Relaxed structures from a DFT study of HNMe2 adsorbed on Ru(0001), with a quarter layer of O in hcp hollows (2×2)

They can include metastable forms and reference structures, such as a clean host or a free molecule. Learned potentials proposed many of the starting structures, and made any amorphous part.

A slab (C2H7NO4Ru64), relaxed in r2SCAN+rVV10 with the first 32 atoms held:
78
Lattice="10.788 0 0 -5.394 9.3427 0 0 0 28" pbc="T T F"
Ru 0 1.557 5
Ru 2.697 1.557 5
Ru 5.394 1.557 5
Ru 8.091 1.557 5
Ru -1.349 3.893 5
Ru 1.349 3.893 5
Ru 4.045 3.893 5
Ru 6.743 3.893 5
Ru -2.697 6.229 5
Ru 0 6.229 5
Ru 2.697 6.229 5
Ru 5.394 6.229 5
Ru -4.045 8.564 5
Ru -1.349 8.564 5
Ru 1.349 8.564 5
Ru 4.045 8.564 5
Ru 1.349 0.779 7.126
Ru 4.045 0.779 7.126
Ru 6.743 0.779 7.126
Ru 9.44 0.779 7.126
Ru 0 3.114 7.126
Ru 2.697 3.114 7.126
Ru 5.394 3.114 7.126
Ru 8.091 3.114 7.126
Ru -1.349 5.45 7.126
Ru 1.349 5.45 7.126
Ru 4.045 5.45 7.126
Ru 6.743 5.45 7.126
Ru -2.697 7.786 7.126
Ru 0 7.786 7.126
Ru 2.697 7.786 7.126
Ru 5.394 7.786 7.126
Ru 0.007 1.554 9.214
Ru 5.399 1.554 9.214
Ru -2.691 6.225 9.211
Ru 2.703 6.224 9.213
Ru 2.702 1.54 9.278
Ru 8.095 1.528 9.268
Ru -1.32 3.904 9.271
Ru 1.335 3.901 9.28
Ru 4.063 3.898 9.277
Ru 6.719 3.908 9.266
Ru 0.004 6.198 9.271
Ru 5.4 6.201 9.268
Ru -4.018 8.573 9.269
Ru -1.373 8.578 9.267
Ru 1.375 8.575 9.268
Ru 4.02 8.579 9.266
Ru 1.421 0.72 11.347
Ru 3.977 0.722 11.35
Ru 8.091 3.114 11.264
Ru 5.409 3.201 11.348
Ru 4.132 5.417 11.346
Ru 0 7.787 11.264
Ru 5.392 7.787 11.263
Ru 6.825 0.731 11.362
Ru 9.357 0.734 11.358
Ru 2.71 3.108 11.367
Ru -0.012 3.202 11.354
Ru -1.267 5.403 11.363
Ru 1.266 5.417 11.354
Ru 6.665 5.407 11.359
Ru -2.699 7.874 11.36
Ru 2.695 7.878 11.359
O -0.011 1.56 12.495
O 5.399 1.554 12.499
O -2.694 6.227 12.496
O 2.69 6.234 12.496
N 2.692 3.139 13.653
H 1.829 3.667 13.774
H 1.651 1.321 13.973
H 3.833 4.901 13.955
H 3.416 1.24 14.188
H 4.716 3.37 14.174
C 3.77 3.886 14.338
C 2.525 1.845 14.351
H 2.403 2.016 15.426
H 3.569 3.924 15.415

A slab (C2H7NO4Ru64), relaxed in r2SCAN+rVV10 with the first 32 atoms held:
78
Lattice="10.788 0 0 -5.394 9.3427 0 0 0 28" pbc="T T F"
Ru 0 1.557 5
Ru 2.697 1.557 5
Ru 5.394 1.557 5
Ru 8.091 1.557 5
Ru -1.349 3.893 5
Ru 1.349 3.893 5
Ru 4.045 3.893 5
Ru 6.743 3.893 5
Ru -2.697 6.229 5
Ru 0 6.229 5
Ru 2.697 6.229 5
Ru 5.394 6.229 5
Ru -4.045 8.564 5
Ru -1.349 8.564 5
Ru 1.349 8.564 5
Ru 4.045 8.564 5
Ru 1.349 0.779 7.126
Ru 4.045 0.779 7.126
Ru 6.743 0.779 7.126
Ru 9.44 0.779 7.126
Ru 0 3.114 7.126
Ru 2.697 3.114 7.126
Ru 5.394 3.114 7.126
Ru 8.091 3.114 7.126
Ru -1.349 5.45 7.126
Ru 1.349 5.45 7.126
Ru 4.045 5.45 7.126
Ru 6.743 5.45 7.126
Ru -2.697 7.786 7.126
Ru 0 7.786 7.126
Ru 2.697 7.786 7.126
Ru 5.394 7.786 7.126
Ru 0.007 1.552 9.215
Ru 5.401 1.553 9.216
Ru -2.691 6.224 9.214
Ru 2.704 6.226 9.216
Ru 2.701 1.527 9.272
Ru 8.097 1.526 9.268
Ru -1.318 3.905 9.266
Ru 1.324 3.908 9.27
Ru 4.073 3.903 9.275
Ru 6.715 3.909 9.267
Ru 0.006 6.199 9.273
Ru 5.399 6.198 9.273
Ru -4.017 8.575 9.271
Ru -1.374 8.579 9.27
Ru 1.375 8.574 9.273
Ru 4.02 8.579 9.266
Ru 2.694 3.113 11.267
Ru 8.088 3.114 11.282
Ru -0.002 7.785 11.267
Ru 5.393 7.787 11.265
Ru 1.43 0.73 11.367
Ru 3.965 0.734 11.365
Ru 6.823 0.723 11.363
Ru 9.372 0.727 11.352
Ru 0.007 3.2 11.356
Ru 5.385 3.203 11.359
Ru -1.261 5.407 11.355
Ru 1.272 5.406 11.365
Ru 4.129 5.402 11.364
Ru 6.664 5.413 11.36
Ru -2.698 7.872 11.365
Ru 2.698 7.873 11.361
O -0.001 1.559 12.516
O 5.396 1.554 12.495
O -2.688 6.218 12.498
O 2.702 6.225 12.497
H 7.923 2.917 13.161
H 7.696 0.504 14.028
H -1.825 4.022 14.172
C 8.286 3.176 14.253
H -1.01 1.842 14.491
H 7.344 3.47 14.72
N 8.867 2.065 14.877
C 8.02 0.9 15.009
H 8.556 0.111 15.534
H 7.124 1.16 15.576

A slab (C2H7NO4Ru64), relaxed in rev-vdW-DF2 with the first 32 atoms held:
78
Lattice="10.8452 0 0 -5.4226 9.3922 0 0 0 28.1484" pbc="T T F"
Ru 0 1.565 5.027
Ru 2.711 1.565 5.027
Ru 5.423 1.565 5.027
Ru 8.134 1.565 5.027
Ru -1.356 3.914 5.027
Ru 1.356 3.914 5.027
Ru 4.066 3.914 5.027
Ru 6.779 3.914 5.027
Ru -2.711 6.262 5.027
Ru 0 6.262 5.027
Ru 2.711 6.262 5.027
Ru 5.423 6.262 5.027
Ru -4.066 8.609 5.027
Ru -1.356 8.609 5.027
Ru 1.356 8.609 5.027
Ru 4.066 8.609 5.027
Ru 1.356 0.783 7.164
Ru 4.066 0.783 7.164
Ru 6.779 0.783 7.164
Ru 9.49 0.783 7.164
Ru 0 3.131 7.164
Ru 2.711 3.131 7.164
Ru 5.423 3.131 7.164
Ru 8.134 3.131 7.164
Ru -1.356 5.479 7.164
Ru 1.356 5.479 7.164
Ru 4.066 5.479 7.164
Ru 6.779 5.479 7.164
Ru -2.711 7.827 7.164
Ru 0 7.827 7.164
Ru 2.711 7.827 7.164
Ru 5.423 7.827 7.164
Ru 8.139 1.539 9.315
Ru 0.008 1.563 9.265
Ru 2.714 1.551 9.325
Ru 5.429 1.563 9.263
Ru -1.331 3.925 9.316
Ru 1.343 3.92 9.322
Ru 4.082 3.918 9.332
Ru 6.754 3.927 9.315
Ru 0.002 6.236 9.314
Ru 5.427 6.234 9.318
Ru -2.705 6.258 9.262
Ru 2.719 6.258 9.264
Ru -4.041 8.619 9.317
Ru -1.378 8.622 9.312
Ru 1.383 8.62 9.315
Ru 4.046 8.623 9.312
Ru 8.134 3.13 11.326
Ru 0.002 7.829 11.324
Ru 5.423 7.828 11.327
Ru 1.431 0.723 11.411
Ru 4.006 0.73 11.401
Ru 6.867 0.734 11.418
Ru 9.418 0.742 11.42
Ru 2.699 3.125 11.435
Ru -0.015 3.214 11.408
Ru 5.436 3.217 11.414
Ru -1.271 5.432 11.419
Ru 4.158 5.443 11.416
Ru 6.708 5.439 11.421
Ru 1.281 5.454 11.401
Ru -2.71 7.912 11.418
Ru 2.713 7.917 11.418
O 0.008 1.561 12.566
O 5.445 1.567 12.56
O -2.7 6.26 12.563
O 2.731 6.268 12.562
N 2.729 3.152 13.733
H 3.607 3.677 13.841
H 1.606 4.938 14.035
H 3.769 1.321 14.05
H 1.991 1.246 14.275
H 0.7 3.41 14.269
C 2.893 1.853 14.432
C 1.661 3.917 14.425
H 3.021 2.026 15.515
H 1.872 3.957 15.508

A slab (C2H7NO4Ru64), relaxed in vdW-DF2 with the first 32 atoms held:
78
Lattice="11.1785 0 0 -5.5893 9.6809 0 0 0 29.0136" pbc="T T F"
Ru 0 1.613 5.181
Ru 2.795 1.613 5.181
Ru 5.589 1.613 5.181
Ru 8.384 1.613 5.181
Ru -1.398 4.034 5.181
Ru 1.398 4.034 5.181
Ru 4.191 4.034 5.181
Ru 6.987 4.034 5.181
Ru -2.795 6.455 5.181
Ru 0 6.455 5.181
Ru 2.795 6.455 5.181
Ru 5.589 6.455 5.181
Ru -4.191 8.874 5.181
Ru -1.398 8.874 5.181
Ru 1.398 8.874 5.181
Ru 4.191 8.874 5.181
Ru 1.398 0.807 7.384
Ru 4.191 0.807 7.384
Ru 6.987 0.807 7.384
Ru 9.782 0.807 7.384
Ru 0 3.227 7.384
Ru 2.795 3.227 7.384
Ru 5.589 3.227 7.384
Ru 8.384 3.227 7.384
Ru -1.398 5.647 7.384
Ru 1.398 5.647 7.384
Ru 4.191 5.647 7.384
Ru 6.987 5.647 7.384
Ru -2.795 8.068 7.384
Ru 0 8.068 7.384
Ru 2.795 8.068 7.384
Ru 5.589 8.068 7.384
Ru 0.007 1.611 9.541
Ru 5.596 1.611 9.54
Ru -2.789 6.451 9.538
Ru 2.802 6.451 9.54
Ru 2.797 1.598 9.619
Ru 8.39 1.581 9.605
Ru -1.367 4.048 9.606
Ru 1.384 4.04 9.615
Ru 4.209 4.04 9.626
Ru 6.957 4.05 9.603
Ru 0.002 6.423 9.602
Ru 5.593 6.42 9.608
Ru -4.161 8.887 9.606
Ru -1.425 8.889 9.598
Ru 1.431 8.888 9.605
Ru 4.165 8.891 9.601
Ru 8.384 3.227 11.666
Ru 0.002 8.07 11.663
Ru 5.589 8.069 11.666
Ru 1.488 0.737 11.766
Ru 4.117 0.743 11.752
Ru 7.09 0.75 11.776
Ru 9.696 0.758 11.777
Ru 2.785 3.223 11.788
Ru -0.015 3.328 11.762
Ru 5.606 3.33 11.769
Ru -1.299 5.593 11.774
Ru 1.306 5.615 11.752
Ru 4.299 5.605 11.772
Ru 6.904 5.601 11.776
Ru -2.793 8.167 11.773
Ru 2.797 8.174 11.775
O 0.013 1.612 12.909
O 5.606 1.613 12.902
O -2.783 6.452 12.907
O 2.81 6.457 12.904
N 2.845 3.263 14.213
H 3.718 3.782 14.315
H 3.897 1.435 14.531
H 1.74 5.06 14.522
H 2.133 1.341 14.76
H 0.815 3.556 14.757
C 3.022 1.948 14.919
C 1.774 4.049 14.915
H 3.152 2.116 15.994
H 1.983 4.088 15.989
